Relaxed structures: RbNa2SbO4

Films of RbNa2SbO4 with (100) faces were cut to different thicknesses. Each has the bulk's composition, and bare surfaces. Indices refer to the conventional cell of the ordered crystal (I-42m). The in-plane lattice was held at the bulk's, and all atoms relaxed.

RbNa2SbO4 (I-42m), relaxed in HSE06:
{"group": "I-42m", "cell": {"a": 5.944, "c": 7.835}, "sites": [["Na", "4d", 0, 0.5, 0.25], ["O", "8i", 0.1834, 0.1834, 0.363], ["Rb", "2a", 0, 0, 0], ["Sb", "2b", 0, 0, 0.5]]}

RbNa2SbO4 (I-42m), relaxed in PBEsol:
{"group": "I-42m", "cell": {"a": 5.948, "c": 7.679}, "sites": [["Na", "4d", 0, 0.5, 0.25], ["O", "8i", 0.1856, 0.1856, 0.36], ["Rb", "2a", 0, 0, 0], ["Sb", "2b", 0, 0, 0.5]]}

RbNa2SbO4 (I-42m), relaxed in r2SCAN+D3(BJ)-ATM:
{"group": "I-42m", "cell": {"a": 5.933, "c": 7.572}, "sites": [["Na", "4d", 0, 0.5, 0.25], ["O", "8i", 0.1849, 0.1849, 0.3585], ["Rb", "2a", 0, 0, 0], ["Sb", "2b", 0, 0, 0.5]]}

The (100) surface of RbNa2SbO4 (I-42m), 5.9 Å film, relaxed in HSE06:
16
Lattice="5.9488 0 0 0 7.8269 0 0 0 18.1821" pbc="T T F"
O 3.816 1.383 6.686
O 2.133 6.444 6.686
Rb 2.974 3.913 6.801
Sb 2.974 0 7.596
Na 5.554 1.546 8.166
Na 0.395 6.281 8.166
O 1.622 0.681 8.74
O 4.327 7.145 8.74
O 4.596 3.232 9.442
O 1.353 4.595 9.442
Na 2.579 2.367 10.016
Na 3.37 5.46 10.016
Sb 0 3.913 10.586
Rb 0 0 11.382
O 0.842 2.531 11.496
O 5.107 5.296 11.496

The (100) surface of RbNa2SbO4 (I-42m), 5.9 Å film, relaxed in PBEsol:
16
Lattice="5.9478 0 0 0 7.6792 0 0 0 18.1821" pbc="T T F"
O 3.846 1.368 6.647
O 2.102 6.311 6.647
Rb 2.974 3.84 6.944
Sb 2.974 0 7.58
Na 5.577 1.545 8.11
Na 0.371 6.135 8.11
O 1.615 0.686 8.748
O 4.333 6.993 8.748
O 4.589 3.153 9.435
O 1.359 4.526 9.435
Na 2.603 2.295 10.073
Na 3.345 5.384 10.073
Sb 0 3.84 10.603
Rb 0 0 11.238
O 0.872 2.471 11.535
O 5.076 5.208 11.535

The (100) surface of RbNa2SbO4 (I-42m), 5.9 Å film, relaxed in r2SCAN:
16
Lattice="5.947 0 0 0 7.6715 0 0 0 18.1821" pbc="T T F"
O 3.864 1.347 6.646
O 2.083 6.325 6.646
Rb 2.974 3.836 6.906
Sb 2.974 0 7.575
Na 5.577 1.532 8.116
Na 0.37 6.139 8.116
O 1.629 0.705 8.733
O 4.318 6.967 8.733
O 4.602 3.131 9.449
O 1.345 4.541 9.449
Na 2.603 2.304 10.066
Na 3.344 5.368 10.066
Sb 0 3.836 10.607
Rb 0 0 11.276
O 0.89 2.489 11.536
O 5.057 5.182 11.536

The (100) surface of RbNa2SbO4 (I-42m), 5.9 Å film, relaxed in r2SCAN+D3(BJ)-ATM:
16
Lattice="5.9331 0 0 0 7.5723 0 0 0 18.1821" pbc="T T F"
O 3.882 1.324 6.619
O 2.051 6.249 6.619
Rb 2.967 3.786 6.957
Sb 2.967 0 7.555
Na 5.58 1.526 8.085
Na 0.353 6.046 8.085
O 1.636 0.725 8.716
O 4.297 6.847 8.716
O 4.603 3.061 9.466
O 1.33 4.511 9.466
Na 2.614 2.26 10.098
Na 3.32 5.313 10.098
Sb 0 3.786 10.627
Rb 0 0 11.225
O 0.915 2.463 11.563
O 5.018 5.11 11.563

The (100) surface of RbNa2SbO4 (I-42m), 8.9 Å film, relaxed in HSE06:
24
Lattice="5.9488 0 0 0 7.8269 0 0 0 21.156" pbc="T T F"
O 3.963 1.282 6.63
O 1.985 6.545 6.63
Rb 2.974 3.913 7.414
Sb 2.974 0 7.547
Na 5.79 1.688 7.783
Na 0.158 6.139 7.783
O 1.79 0.97 8.671
O 4.158 6.856 8.671
O 4.839 2.863 9.487
O 1.11 4.964 9.487
Rb 0 0 10.578
Na 2.974 1.921 10.578
Sb 0 3.913 10.578
Na 2.974 5.906 10.578
O 1.11 2.863 11.669
O 4.839 4.964 11.669
O 4.158 0.97 12.485
O 1.79 6.856 12.485
Na 0.158 1.688 13.373
Na 5.79 6.139 13.373
Sb 2.974 0 13.609
Rb 2.974 3.913 13.742
O 1.985 1.282 14.526
O 3.963 6.545 14.526

The (100) surface of RbNa2SbO4 (I-42m), 8.9 Å film, relaxed in PBEsol:
24
Lattice="5.9478 0 0 0 7.6792 0 0 0 21.156" pbc="T T F"
O 3.969 1.285 6.612
O 1.979 6.394 6.612
Sb 2.974 0 7.549
Rb 2.974 3.84 7.479
Na 5.804 1.668 7.755
Na 0.144 6.011 7.755
O 1.782 0.982 8.687
O 4.165 6.698 8.687
O 4.824 2.788 9.471
O 1.124 4.891 9.471
Rb 0 0 10.578
Na 2.974 1.874 10.578
Sb 0 3.84 10.578
Na 2.974 5.805 10.578
O 1.124 2.788 11.685
O 4.824 4.891 11.685
O 4.165 0.982 12.469
O 1.782 6.698 12.469
Na 0.144 1.668 13.401
Na 5.804 6.011 13.401
Sb 2.974 0 13.607
Rb 2.974 3.84 13.677
O 1.979 1.285 14.544
O 3.969 6.394 14.544

The (100) surface of RbNa2SbO4 (I-42m), 8.9 Å film, relaxed in r2SCAN:
24
Lattice="5.947 0 0 0 7.6715 0 0 0 21.156" pbc="T T F"
O 4 1.248 6.622
O 1.947 6.423 6.622
Rb 2.974 3.836 7.451
Sb 2.974 0 7.556
Na 5.822 1.675 7.757
Na 0.125 5.996 7.757
O 1.811 1.01 8.684
O 4.136 6.661 8.684
O 4.833 2.784 9.477
O 1.114 4.888 9.477
Rb 0 0 10.578
Na 2.974 1.889 10.578
Sb 0 3.836 10.578
Na 2.974 5.782 10.578
O 1.114 2.784 11.679
O 4.833 4.888 11.679
O 4.136 1.01 12.472
O 1.811 6.661 12.472
Na 0.125 1.675 13.399
Na 5.822 5.996 13.399
Sb 2.974 0 13.6
Rb 2.974 3.836 13.705
O 1.947 1.248 14.534
O 4 6.423 14.534

The (100) surface of RbNa2SbO4 (I-42m), 8.9 Å film, relaxed in r2SCAN+D3(BJ)-ATM:
24
Lattice="5.9331 0 0 0 7.5723 0 0 0 21.156" pbc="T T F"
O 4.006 1.23 6.619
O 1.927 6.342 6.619
Rb 2.967 3.786 7.462
Sb 2.967 0 7.561
Na 5.821 1.666 7.749
Na 0.112 5.907 7.749
O 1.815 1.021 8.688
O 4.119 6.551 8.688
O 4.82 2.739 9.475
O 1.114 4.834 9.475
Rb 0 0 10.578
Na 2.967 1.871 10.578
Sb 0 3.786 10.578
Na 2.967 5.701 10.578
O 1.114 2.739 11.681
O 4.82 4.834 11.681
O 4.119 1.021 12.468
O 1.815 6.551 12.468
Na 0.112 1.666 13.407
Na 5.821 5.907 13.407
Sb 2.967 0 13.595
Rb 2.967 3.786 13.694
O 1.927 1.23 14.537
O 4.006 6.342 14.537

The (100) surface of RbNa2SbO4 (I-42m), 11.9 Å film, relaxed in HSE06:
32
Lattice="5.9488 0 0 0 7.8269 0 0 0 24.1299" pbc="T T F"
O 3.872 1.35 6.648
O 2.077 6.477 6.648
Rb 2.974 3.913 7.263
Sb 2.974 0 7.555
Na 5.673 1.603 7.939
Na 0.276 6.224 7.939
O 1.691 0.802 8.705
O 4.258 7.025 8.705
O 4.728 2.991 9.489
O 1.22 4.836 9.489
Na 2.875 1.923 10.454
Na 3.074 5.904 10.454
Sb 0 3.913 10.579
Rb 0 0 10.864
O 0.967 2.72 11.66
O 4.982 5.107 11.66
O 3.941 1.193 12.47
O 2.008 6.634 12.47
Rb 2.974 3.913 13.266
Sb 2.974 0 13.551
Na 5.85 1.99 13.676
Na 0.099 5.837 13.676
O 1.754 0.922 14.641
O 4.195 6.904 14.641
O 4.666 3.112 15.425
O 1.283 4.715 15.425
Na 2.698 2.311 16.19
Na 3.251 5.516 16.19
Sb 0 3.913 16.575
Rb 0 0 16.867
O 0.898 2.564 17.482
O 5.051 5.263 17.482

The (100) surface of RbNa2SbO4 (I-42m), 11.9 Å film, relaxed in PBEsol:
32
Lattice="5.9478 0 0 0 7.6792 0 0 0 24.1299" pbc="T T F"
O 3.886 1.351 6.621
O 2.062 6.329 6.621
Rb 2.974 3.84 7.339
Sb 2.974 0 7.544
Na 5.685 1.592 7.909
Na 0.263 6.087 7.909
O 1.684 0.813 8.71
O 4.264 6.867 8.71
O 4.713 2.926 9.481
O 1.234 4.754 9.481
Na 2.873 1.887 10.454
Na 3.075 5.792 10.454
Sb 0 3.84 10.592
Rb 0 0 10.841
O 0.983 2.643 11.685
O 4.965 5.036 11.685
O 3.957 1.196 12.445
O 1.991 6.483 12.445
Rb 2.974 3.84 13.289
Sb 2.974 0 13.537
Na 5.847 1.953 13.676
Na 0.101 5.727 13.676
O 1.74 0.914 14.649
O 4.208 6.765 14.649
O 4.658 3.027 15.419
O 1.29 4.652 15.419
Na 2.711 2.248 16.221
Na 3.237 5.431 16.221
Sb 0 3.84 16.586
Rb 0 0 16.791
O 0.912 2.489 17.509
O 5.036 5.19 17.509

The (100) surface of RbNa2SbO4 (I-42m), 11.9 Å film, relaxed in r2SCAN:
32
Lattice="5.947 0 0 0 7.6715 0 0 0 24.1299" pbc="T T F"
O 3.92 1.316 6.622
O 2.027 6.356 6.622
Rb 2.974 3.836 7.324
Sb 2.974 0 7.543
Na 5.708 1.607 7.893
Na 0.239 6.064 7.893
O 1.717 0.86 8.696
O 4.23 6.812 8.696
O 4.732 2.904 9.491
O 1.215 4.767 9.491
Na 2.88 1.895 10.466
Na 3.067 5.776 10.466
Sb 0 3.836 10.595
Rb 0 0 10.811
O 0.987 2.652 11.682
O 4.96 5.019 11.682
O 3.96 1.184 12.448
O 1.987 6.488 12.448
Rb 2.974 3.836 13.319
Sb 2.974 0 13.535
Na 5.853 1.941 13.664
Na 0.094 5.731 13.664
O 1.758 0.932 14.639
O 4.189 6.74 14.639
O 4.69 2.976 15.434
O 1.257 4.696 15.434
Na 2.735 2.228 16.237
Na 3.212 5.443 16.237
Sb 0 3.836 16.587
Rb 0 0 16.806
O 0.947 2.52 17.508
O 5 5.152 17.508

The (100) surface of RbNa2SbO4 (I-42m), 11.9 Å film, relaxed in r2SCAN+D3(BJ)-ATM:
32
Lattice="5.9331 0 0 0 7.5723 0 0 0 24.1299" pbc="T T F"
O 3.94 1.29 6.616
O 1.993 6.282 6.616
Rb 2.967 3.786 7.356
Sb 2.967 0 7.545
Na 5.72 1.613 7.872
Na 0.213 5.959 7.872
O 1.732 0.894 8.694
O 4.201 6.678 8.694
O 4.728 2.85 9.496
O 1.205 4.722 9.496
Na 2.879 1.878 10.478
Na 3.054 5.694 10.478
Sb 0 3.786 10.605
Rb 0 0 10.781
O 0.998 2.616 11.693
O 4.935 4.956 11.693
O 3.965 1.17 12.437
O 1.968 6.402 12.437
Rb 2.967 3.786 13.349
Sb 2.967 0 13.525
Na 5.845 1.908 13.652
Na 0.088 5.664 13.652
O 1.761 0.936 14.634
O 4.172 6.636 14.634
O 4.699 2.892 15.436
O 1.234 4.681 15.436
Na 2.754 2.173 16.258
Na 3.179 5.399 16.258
Sb 0 3.786 16.585
Rb 0 0 16.774
O 0.973 2.496 17.514
O 4.96 5.076 17.514

The (100) surface of RbNa2SbO4 (I-42m), 14.9 Å film, relaxed in HSE06:
40
Lattice="5.9488 0 0 0 7.8269 0 0 0 27.1038" pbc="T T F"
O 3.91 1.322 6.631
O 2.039 6.505 6.631
Rb 2.974 3.913 7.314
Sb 2.974 0 7.545
Na 5.727 1.638 7.857
Na 0.222 6.189 7.857
O 1.734 0.88 8.682
O 4.215 6.947 8.682
O 4.781 2.927 9.476
O 1.168 4.9 9.476
Na 2.921 1.936 10.497
Na 3.027 5.891 10.497
Sb 0 3.913 10.566
Rb 0 0 10.738
O 1.043 2.79 11.653
O 4.906 5.037 11.653
O 4.047 1.093 12.465
O 1.901 6.734 12.465
Sb 2.974 0 13.552
Na 0 1.976 13.552
Rb 2.974 3.913 13.552
Na 0 5.851 13.552
O 1.901 1.093 14.639
O 4.047 6.734 14.639
O 4.906 2.79 15.451
O 1.043 5.037 15.451
Rb 0 0 16.366
Sb 0 3.913 16.537
Na 3.027 1.936 16.606
Na 2.921 5.891 16.606
O 1.168 2.927 17.628
O 4.781 4.9 17.628
O 4.215 0.88 18.422
O 1.734 6.947 18.422
Na 0.222 1.638 19.247
Na 5.727 6.189 19.247
Sb 2.974 0 19.559
Rb 2.974 3.913 19.79
O 2.039 1.322 20.472
O 3.91 6.505 20.472

The (100) surface of RbNa2SbO4 (I-42m), 14.9 Å film, relaxed in PBEsol:
40
Lattice="5.9478 0 0 0 7.6792 0 0 0 27.1038" pbc="T T F"
O 3.92 1.323 6.608
O 2.027 6.356 6.608
Rb 2.974 3.84 7.389
Sb 2.974 0 7.54
Na 5.742 1.624 7.824
Na 0.206 6.055 7.824
O 1.727 0.893 8.693
O 4.22 6.787 8.693
O 4.768 2.854 9.464
O 1.18 4.826 9.464
Na 2.923 1.891 10.502
Na 3.025 5.788 10.502
Sb 0 3.84 10.572
Rb 0 0 10.72
O 1.061 2.715 11.669
O 4.886 4.964 11.669
O 4.06 1.094 12.448
O 1.888 6.585 12.448
Sb 2.974 0 13.552
Na 0 1.933 13.552
Rb 2.974 3.84 13.552
Na 0 5.746 13.552
O 1.888 1.094 14.655
O 4.06 6.585 14.655
O 4.886 2.715 15.435
O 1.061 4.964 15.435
Rb 0 0 16.384
Sb 0 3.84 16.532
Na 3.025 1.891 16.602
Na 2.923 5.788 16.602
O 1.18 2.854 17.64
O 4.768 4.826 17.64
O 4.22 0.893 18.411
O 1.727 6.787 18.411
Na 0.206 1.624 19.28
Na 5.742 6.055 19.28
Sb 2.974 0 19.564
Rb 2.974 3.84 19.715
O 2.027 1.323 20.496
O 3.92 6.356 20.496

The (100) surface of RbNa2SbO4 (I-42m), 14.9 Å film, relaxed in r2SCAN:
40
Lattice="5.947 0 0 0 7.6715 0 0 0 27.1038" pbc="T T F"
O 3.955 1.286 6.614
O 1.992 6.385 6.614
Rb 2.974 3.836 7.373
Sb 2.974 0 7.543
Na 5.764 1.638 7.816
Na 0.183 6.033 7.816
O 1.761 0.934 8.684
O 4.186 6.738 8.684
O 4.783 2.84 9.473
O 1.164 4.832 9.473
Na 2.928 1.898 10.511
Na 3.019 5.773 10.511
Sb 0 3.836 10.574
Rb 0 0 10.702
O 1.057 2.717 11.666
O 4.89 4.954 11.666
O 4.054 1.092 12.456
O 1.893 6.58 12.456
Sb 2.974 0 13.552
Na 0 1.928 13.552
Rb 2.974 3.836 13.552
Na 0 5.743 13.552
O 1.893 1.092 14.648
O 4.054 6.58 14.648
O 4.89 2.717 15.438
O 1.057 4.954 15.438
Rb 0 0 16.402
Sb 0 3.836 16.53
Na 3.019 1.898 16.593
Na 2.928 5.773 16.593
O 1.164 2.84 17.63
O 4.783 4.832 17.63
O 4.186 0.934 18.42
O 1.761 6.738 18.42
Na 0.183 1.638 19.288
Na 5.764 6.033 19.288
Sb 2.974 0 19.561
Rb 2.974 3.836 19.731
O 1.992 1.286 20.49
O 3.955 6.385 20.49

The (100) surface of RbNa2SbO4 (I-42m), 14.9 Å film, relaxed in r2SCAN+D3(BJ)-ATM:
40
Lattice="5.9331 0 0 0 7.5723 0 0 0 27.1038" pbc="T T F"
O 3.97 1.263 6.616
O 1.963 6.31 6.616
Rb 2.967 3.786 7.403
Sb 2.967 0 7.552
Na 5.771 1.636 7.808
Na 0.163 5.936 7.808
O 1.772 0.958 8.691
O 4.161 6.614 8.691
O 4.774 2.789 9.482
O 1.159 4.783 9.482
Na 2.925 1.876 10.524
Na 3.008 5.696 10.524
Sb 0 3.786 10.585
Rb 0 0 10.692
O 1.063 2.676 11.677
O 4.87 4.897 11.677
O 4.049 1.085 12.454
O 1.884 6.487 12.454
Sb 2.967 0 13.552
Na 0 1.899 13.552
Rb 2.967 3.786 13.552
Na 0 5.673 13.552
O 1.884 1.085 14.65
O 4.049 6.487 14.65
O 4.87 2.676 15.427
O 1.063 4.897 15.427
Rb 0 0 16.412
Sb 0 3.786 16.519
Na 3.008 1.876 16.579
Na 2.925 5.696 16.579
O 1.159 2.789 17.622
O 4.774 4.783 17.622
O 4.161 0.958 18.413
O 1.772 6.614 18.413
Na 0.163 1.636 19.296
Na 5.771 5.936 19.296
Sb 2.967 0 19.552
Rb 2.967 3.786 19.701
O 1.963 1.263 20.488
O 3.97 6.31 20.488
